Relaxed structures: Im-3m Li(111) on P6/mmm ZrB2(0001)

3 cells of Li(111) on 7 of ZrB2(0001), with [11-2] along [5-4-10]; the film is strained by −1.6% and −1.6% in the plane and +0.9% along its normal. The learned potential PET-MAD placed the film on the substrate, for up to three pairs of terminations. DFT then relaxed up to 6 Å on each side of the interface, with the rest of the substrate held and the rest of the film rigid, and the same atoms of each slab alone.

The interface (B56Li36Zr28), relaxed in r2SCAN+rVV10:
120
Lattice="-1.5823 8.2218 0 -6.3291 -5.4812 0 0 0 38.4" pbc="T T F"
Zr -4.75 -2.74 7.04
Zr -6.332 0 7.04
Zr -3.167 0 7.04
Zr -0.003 0 7.04
Zr -4.75 2.741 7.04
Zr -1.585 2.741 7.04
Zr -3.167 5.482 7.04
B -6.331 -3.657 8.744
B -6.331 -1.829 8.744
B -3.166 -1.829 8.744
B -4.749 -0.916 8.744
B -1.584 -0.916 8.744
B -4.748 0.912 8.744
B -1.584 0.912 8.744
B -6.331 1.824 8.744
B -3.167 1.824 8.744
B -6.331 3.652 8.744
B -3.166 3.652 8.744
B -4.749 4.565 8.744
B -1.584 4.565 8.744
B -1.584 6.393 8.744
Zr -4.748 -2.742 10.553
Zr -6.331 -0.001 10.553
Zr -3.166 -0.001 10.553
Zr -0.002 -0.001 10.553
Zr -4.748 2.74 10.553
Zr -1.584 2.74 10.553
Zr -3.166 5.48 10.553
B -6.329 -3.654 12.309
B -6.329 -1.827 12.309
B -3.165 -1.827 12.309
B -4.747 -0.914 12.309
B -1.582 -0.913 12.309
B -4.747 0.913 12.309
B -1.582 0.913 12.309
B -6.329 1.827 12.309
B -3.165 1.827 12.309
B -6.329 3.654 12.309
B -3.165 3.654 12.309
B -4.747 4.568 12.309
B -1.582 4.568 12.309
B -1.582 6.395 12.309
Zr -4.747 -2.741 14.083
Zr -6.329 0 14.083
Zr -3.165 0 14.083
Zr 0 0 14.083
Zr -4.747 2.741 14.083
Zr -1.582 2.741 14.083
Zr -3.165 5.481 14.083
B -6.329 -3.656 15.849
B -6.33 -1.826 15.846
B -3.166 -1.825 15.846
B -4.746 -0.915 15.845
B -1.581 -0.914 15.846
B -4.748 0.915 15.848
B -1.583 0.915 15.846
B -6.33 1.826 15.845
B -3.164 1.826 15.845
B -6.33 3.655 15.846
B -3.166 3.655 15.845
B -4.747 4.567 15.846
B -1.582 4.566 15.846
B -1.583 6.397 15.846
Zr -4.749 -2.741 17.616
Zr -6.329 -0.001 17.61
Zr -3.164 0.001 17.611
Zr 0 0.002 17.616
Zr -4.749 2.741 17.611
Zr -1.581 2.74 17.615
Zr -3.165 5.482 17.605
B -3.161 -1.825 19.344
B -4.743 -0.912 19.349
B -6.326 1.822 19.347
B -3.167 1.827 19.347
B -3.17 3.661 19.341
B -4.742 4.572 19.349
B -1.587 4.566 19.347
B -1.588 6.39 19.34
B -6.328 -3.655 19.392
B -6.335 -1.828 19.361
B -1.579 -0.92 19.35
B -4.75 0.915 19.371
B -1.581 0.915 19.362
B -6.334 3.66 19.361
Li -6.364 -0.023 20.722
Li -3.133 -0.01 20.728
Li -4.75 2.781 20.723
Li -4.693 -2.676 20.776
Li -7.882 2.654 20.774
Li -1.671 2.76 20.774
Li -3.161 5.479 20.81
Li -6.338 -3.693 22.784
Li -4.783 0.943 22.802
Li -1.957 -0.626 23.437
Li -4.833 4.093 23.452
Li -1.115 4.696 23.461
Li -4.57 -1.666 24.299
Li -7.079 2.047 24.292
Li -2.602 2.317 24.277
Li -3.119 5.454 25.47
Li -6.312 -3.654 25.552
Li -4.742 0.897 25.596
Li -6.815 -0.934 26.437
Li -2.068 -0.021 26.437
Li -5.233 3.633 26.437
Li -4.176 -1.846 27.321
Li -7.34 1.809 27.321
Li -2.594 2.722 27.321
Li -6.285 -3.669 28.45
Li -4.702 0.899 28.45
Li -3.12 5.466 28.45
Li -6.812 -0.928 29.481
Li -2.065 -0.014 29.481
Li -5.229 3.64 29.481
Li -4.174 -1.838 30.172
Li -7.339 1.816 30.172
Li -2.592 2.729 30.172
Li -6.286 -3.663 31.515
Li -4.704 0.904 31.515
Li -3.122 5.472 31.515

The strained slab of Im-3m Li(111) alone (Li36), relaxed in r2SCAN+rVV10:
36
Lattice="-1.5823 8.2218 0 -6.3291 -5.4812 0 0 0 25.6" pbc="T T F"
Li -6.874 -0.912 7.19
Li -2.12 -0.03 7.206
Li -5.32 3.623 7.197
Li -4.246 -1.853 8.474
Li -7.397 1.798 8.5
Li -2.65 2.732 8.458
Li -6.357 -3.676 9.182
Li -4.751 0.897 9.175
Li -3.193 5.462 9.184
Li -6.871 -0.925 10.24
Li -2.128 -0.019 10.249
Li -5.298 3.633 10.243
Li -4.225 -1.849 11.299
Li -7.393 1.809 11.313
Li -2.644 2.726 11.29
Li -6.336 -3.668 12.214
Li -4.75 0.897 12.209
Li -3.169 5.464 12.214
Li -6.865 -0.924 13.334
Li -2.118 -0.01 13.334
Li -5.283 3.644 13.334
Li -4.225 -1.835 14.217
Li -7.39 1.819 14.217
Li -2.643 2.733 14.217
Li -6.334 -3.658 15.346
Li -4.752 0.909 15.346
Li -3.17 5.477 15.346
Li -6.861 -0.917 16.378
Li -2.114 -0.003 16.378
Li -5.279 3.651 16.378
Li -4.224 -1.828 17.068
Li -7.388 1.827 17.068
Li -2.642 2.74 17.068
Li -6.336 -3.653 18.411
Li -4.753 0.915 18.411
Li -3.171 5.483 18.411
